Monoclinic Ba2CuAuO4 from first principles

This crystal was built from Sr2AgAuO4 (C2/m; itself a constructed crystal) by replacing Sr by Ba, then replacing Ag by Cu.

How was it computed?
Our DFT code relaxed the cell in PBEsol, with our DFT code's soft PAW datasets, plane waves to 420 eV, Gaussian smearing of 0.02 eV. A copy was also relaxed with the hybrid HSE06 (our DFT code) and the machine-learned potential SevenNet-l3i5.

Computing times, on virtual CPUs of a shared Intel Xeon server
Method | k-points | One run
PBEsol (our DFT code) | 5×5×7 | 1.8 min on 1 CPU
SCAN+rVV10 (VASP) | 5×5×7 | not given
HSE06 (our DFT code) | 3×3×4 | 2 min on 1 CPU
CAM-B3LYP (our DFT code) | 3×3×4 | 3 min on 1 CPU
SevenNet-l3i5 | n/a | 1.2 s on 1 CPU
One run is the wall time to compute the 8-atom cell from scratch, at fixed geometry with those k-points, plus any analysis of its bands, orbitals and charges, which differs between methods. Semilocal runs correct the energies, forces and stresses of HSE06 (our DFT code) and CAM-B3LYP (our DFT code) for a coarse k-mesh, and a single run's time leaves them out.

The HSE06 k-mesh is coarse, which can put its gap about 0.05 eV off.

Where are the atoms?
The crystal is monoclinic (C2/m). Its primitive cell in extended XYZ format, in Å:
8
Lattice="3.6516 -4.8329 0.0186 3.6516 4.8329 0.0186 -0.0377 0 3.8158" pbc="T T T"
O 3.652 -2.015 0.019
O 3.652 2.015 0.019
O 1.669 0 3.185
O 5.596 0 0.668
Ba 1.807 2.416 1.917
Ba 1.807 -2.416 1.917
Cu 0 0 0
Au 3.652 0 0.019

What is known of its stability?
At 0 K, PBEsol finds no imaginary vibration at the zone centre, though SevenNet-l3i5 finds a vibration that is very soft or unstable.

What does the calculation predict?
Property | Method and value
Band gap (eV) | PBEsol gives 0.89, HSE06 gives 2.64
Formation energy (eV/atom) | PBEsol gives −1.561, HSE06 gives −1.513, SevenNet-l3i5 gives −1.488
Volume per atom (Å³) | PBEsol gives 16.84, HSE06 gives 17.27, SevenNet-l3i5 gives 18.14
Bulk modulus (GPa) | PBEsol gives 81, HSE06 gives 80, SevenNet-l3i5 gives 72

In PBEsol the gap is indirect; the valence edge is mainly O p and Cu d; the conduction edge is mainly O p and Au d. CAM-B3LYP typically makes a semiconductor's gap 2.5 eV too wide. The hybrid CAM-B3LYP in our DFT code disagrees on the band gap, giving 5.84 eV. r2SCAN in the program VASP has no result, as it relaxes the parent to another structure. r2SCAN in our DFT code has no result, as it relaxes the parent to another structure.